Relaxed structures: R-3c GaF3(10-14) on Pca21 HfO2(110)

1 cell of GaF3(10-14) on 1 of HfO2(110), with [1-210] along [001]; the film is strained by +4.3% and +2.0% in the plane and −1.8% along its normal. The learned potential PET-MAD placed the film on the substrate, for up to three pairs of terminations. DFT then relaxed up to 6 Å on each side of the interface, with the rest of the substrate held and the rest of the film rigid, and the same atoms of each slab alone.

The interface (42 F, 14 Ga, 20 Hf and 40 O atoms), relaxed in r2SCAN+rVV10:
116
Lattice="5.0371 0 0 0 7.2403 0 0 0 50.4" pbc="T T F"
O 3.401 0.472 7.533
O 1.214 3.314 7.501
O 3.82 3.242 7.677
Hf 0.032 4.904 7.945
Hf 4.978 1.577 7.978
O 0.848 6.813 8.024
O 3.265 5.319 8.836
Hf 2.527 3.36 9.254
Hf 2.541 7.155 9.277
O 1.272 1.675 9.603
O 3.815 1.631 9.712
O 0.751 4.509 9.705
O 3.223 3.944 11.125
O 1.259 6.786 11.078
O 3.778 6.698 11.219
Hf 0.021 1.244 11.391
Hf 5.015 5.037 11.538
O 0.703 3.073 11.987
O 3.213 1.577 12.431
Hf 2.522 6.875 12.937
Hf 2.522 3.377 13.065
O 1.261 5.201 13.21
O 0.694 0.687 13.285
O 3.779 5.086 13.321
O 1.261 3.036 14.726
O 3.213 0.195 14.761
O 3.779 2.921 14.836
Hf 0.003 4.745 14.982
Hf 0.003 1.247 15.11
O 0.694 6.545 15.616
O 3.213 5.05 16.048
Hf 2.522 3.107 16.554
Hf 2.522 6.85 16.682
O 1.261 1.434 16.828
O 3.779 1.319 16.938
O 0.694 4.16 16.903
O 1.261 6.509 18.343
O 3.213 3.668 18.379
O 3.779 6.394 18.453
Hf 0.003 0.978 18.599
Hf 0.003 4.721 18.727
O 0.704 2.774 19.218
O 3.241 1.283 19.689
Hf 2.522 6.569 20.177
Hf 2.498 3.07 20.299
O 1.251 4.929 20.407
O 0.757 0.443 20.539
O 3.771 4.746 20.574
O 1.205 2.873 21.958
O 3.31 7.05 21.996
O 3.728 2.563 22.15
Hf 4.986 4.487 22.259
Hf 0.016 0.933 22.364
O 0.78 6.203 22.809
O 3.225 4.743 23.348
O 1.489 1.117 23.744
Hf 2.41 2.849 23.763
Hf 2.552 6.558 23.886
O 0.681 3.889 24.273
O 4.004 0.729 24.351
F 3.272 3.152 25.543
F 1.355 6.596 25.536
F 4.052 5.749 25.765
Ga 4.846 0.401 26.026
Ga 4.95 3.973 25.996
F 0.529 2.13 26.208
F 3.242 0.81 26.962
F 1.425 4.508 26.975
F 0.661 0.105 27.728
F 4.033 3.888 27.69
Ga 2.301 0.593 28.593
F 1.842 2.423 28.562
Ga 2.39 4.227 28.589
F 2.882 6.046 28.588
F 3.884 1.081 29.542
F 0.817 4.699 29.548
F 1.385 0.322 30.208
F 3.317 3.926 30.198
Ga 4.863 0.811 31.143
F 0.409 2.62 31.144
Ga 4.865 4.431 31.141
F 4.278 6.241 31.149
F 3.281 1.336 32.062
F 1.412 4.949 32.061
F 0.77 0.562 32.759
F 3.923 4.182 32.762
Ga 2.346 1.081 33.685
F 1.759 2.891 33.692
Ga 2.344 4.702 33.687
F 2.927 6.512 33.688
F 3.931 1.599 34.604
F 0.763 5.227 34.605
F 1.404 0.833 35.305
F 3.288 4.454 35.303
Ga 4.863 1.353 36.23
F 0.409 3.162 36.231
Ga 4.865 4.972 36.228
F 4.278 6.782 36.236
F 3.281 1.878 37.149
F 1.412 5.49 37.148
F 0.738 1.099 37.866
F 3.967 4.722 37.879
F 1.777 3.401 38.74
F 2.902 7.027 38.721
Ga 2.323 1.588 38.758
Ga 2.363 5.201 38.759
F 3.842 2.132 39.712
F 0.855 5.753 39.726
F 1.451 1.326 40.448
F 3.254 4.946 40.43
F 4.32 0.001 41.063
F 0.394 3.611 41.094
Ga 4.865 1.799 41.241
Ga 4.873 5.419 41.252
F 4.235 2.002 42.825
F 0.397 5.637 42.868

The strained slab of R-3c GaF3(10-14) alone (42 F and 14 Ga atoms), relaxed in r2SCAN+rVV10:
56
Lattice="5.0371 0 0 0 7.2403 0 0 0 32" pbc="T T F"
F 0.39 0.201 6.817
F 4.283 3.818 6.822
Ga 4.861 0.399 8.43
Ga 4.857 4.018 8.432
F 0.383 2.203 8.607
F 4.3 5.822 8.607
F 3.243 0.868 9.246
F 1.439 4.488 9.244
F 0.846 0.047 9.962
F 3.834 3.665 9.963
Ga 2.358 0.601 10.917
Ga 2.322 4.221 10.918
F 1.777 2.401 10.955
F 2.903 6.021 10.955
F 3.937 1.087 11.826
F 0.742 4.708 11.825
F 1.389 0.309 12.521
F 3.289 3.931 12.523
Ga 4.858 0.812 13.457
F 0.404 2.621 13.458
Ga 4.86 4.432 13.455
F 4.273 6.242 13.463
F 3.277 1.337 14.376
F 1.407 4.949 14.375
F 0.765 0.563 15.073
F 3.918 4.183 15.076
Ga 2.342 1.082 15.999
F 1.755 2.892 16.006
Ga 2.34 4.703 16.001
F 2.922 6.512 16.002
F 3.926 1.6 16.918
F 0.758 5.228 16.92
F 1.399 0.833 17.619
F 3.284 4.454 17.617
Ga 4.858 1.354 18.544
F 0.404 3.163 18.546
Ga 4.86 4.973 18.542
F 4.273 6.783 18.55
F 3.277 1.879 19.463
F 1.407 5.491 19.462
F 0.733 1.1 20.18
F 3.963 4.723 20.193
F 2.897 7.028 21.035
Ga 2.318 1.588 21.072
F 1.772 3.402 21.054
Ga 2.358 5.202 21.073
F 3.838 2.133 22.026
F 0.85 5.754 22.04
F 3.25 4.946 22.744
F 1.446 1.327 22.762
F 4.316 0.001 23.377
F 0.39 3.612 23.408
Ga 4.86 1.8 23.555
Ga 4.869 5.42 23.566
F 4.23 2.003 25.139
F 0.392 5.638 25.183

The interface (42 F, 14 Ga, 20 Hf and 40 O atoms), relaxed in r2SCAN+rVV10:
116
Lattice="5.0371 0 0 0 7.2403 0 0 0 50.4" pbc="T T F"
O 2.795 5.448 7.142
Hf 2.341 3.586 7.908
O 1.345 1.646 8.029
O 3.802 1.599 8.026
Hf 2.594 7.216 8.076
O 0.573 4.338 8.188
O 1.236 6.777 9.529
O 3.14 4.017 9.614
Hf 0.006 1.331 9.652
O 3.785 6.713 9.683
Hf 0.004 5.002 9.969
O 0.665 3.06 10.49
O 3.188 1.602 10.845
Hf 2.492 6.926 11.428
Hf 2.506 3.368 11.558
O 0.689 0.696 11.735
O 1.266 5.207 11.681
O 3.778 5.075 11.783
O 3.213 0.195 13.232
O 1.261 3.036 13.196
O 3.779 2.921 13.307
Hf 0.003 4.745 13.452
Hf 0.003 1.247 13.58
O 0.694 6.545 14.086
O 3.213 5.05 14.518
Hf 2.522 3.107 15.025
Hf 2.522 6.85 15.152
O 1.261 1.434 15.298
O 3.779 1.319 15.408
O 0.694 4.16 15.373
O 3.213 3.668 16.849
O 1.261 6.509 16.813
O 3.779 6.394 16.924
Hf 0.003 0.978 17.069
Hf 0.003 4.721 17.197
O 0.694 2.778 17.703
O 3.213 1.283 18.136
Hf 2.522 6.581 18.642
Hf 2.522 3.083 18.769
O 1.261 4.907 18.915
O 0.694 0.393 18.99
O 3.779 4.792 19.025
O 1.257 2.72 20.42
O 3.789 2.625 20.53
O 3.201 7.141 20.494
Hf 0.006 4.458 20.665
Hf 5.035 0.929 20.818
O 0.691 6.243 21.367
O 3.233 4.764 21.737
Hf 2.522 2.809 22.245
Hf 2.539 6.549 22.477
O 1.244 1.107 22.581
O 0.754 3.907 22.559
O 3.775 1.067 22.662
O 3.222 3.377 24
O 3.918 6.185 23.982
Hf 4.841 4.37 24.234
Hf 5.032 0.681 24.28
O 1.395 6.305 24.396
O 0.726 2.538 24.887
F 3.294 1.247 25.456
F 0.089 4.978 26.133
Ga 1.928 2.419 26.271
F 2.514 4.25 26.33
F 0.914 0.502 26.362
Ga 1.737 5.992 26.35
F 3.321 6.529 27.253
F 0.431 2.825 27.436
F 2.881 2.116 27.842
F 0.975 5.864 28.117
Ga 4.379 2.609 28.925
F 3.811 4.419 28.859
Ga 4.345 6.223 28.918
F 4.864 0.788 28.958
F 0.866 3.108 29.915
F 2.795 6.697 29.886
F 3.356 2.331 30.482
F 0.252 5.936 30.555
F 1.24 0.993 31.497
Ga 1.825 2.804 31.492
F 2.407 4.613 31.493
Ga 1.827 6.423 31.49
F 0.243 3.329 32.411
F 3.411 6.941 32.41
F 2.769 2.555 33.108
F 0.884 6.174 33.111
F 4.926 1.264 34.037
Ga 4.345 3.074 34.033
F 3.758 4.884 34.041
Ga 4.343 6.695 34.035
F 0.892 3.592 34.953
F 2.762 7.22 34.954
F 3.403 2.825 35.654
F 0.25 6.446 35.652
F 1.24 1.534 36.585
Ga 1.825 3.345 36.579
F 2.407 5.155 36.58
Ga 1.827 6.965 36.577
F 3.411 0.242 37.497
F 0.243 3.87 37.498
F 2.736 3.092 38.214
F 0.929 6.714 38.228
F 4.901 1.779 39.069
Ga 4.322 3.58 39.107
F 3.776 5.394 39.089
Ga 4.362 7.194 39.108
F 2.854 0.505 40.075
F 0.804 4.125 40.061
F 3.45 3.319 40.797
F 0.216 6.938 40.779
F 1.282 1.993 41.411
F 2.393 5.603 41.442
Ga 1.835 0.171 41.601
Ga 1.827 3.791 41.59
F 2.396 0.389 43.217
F 1.196 3.994 43.174
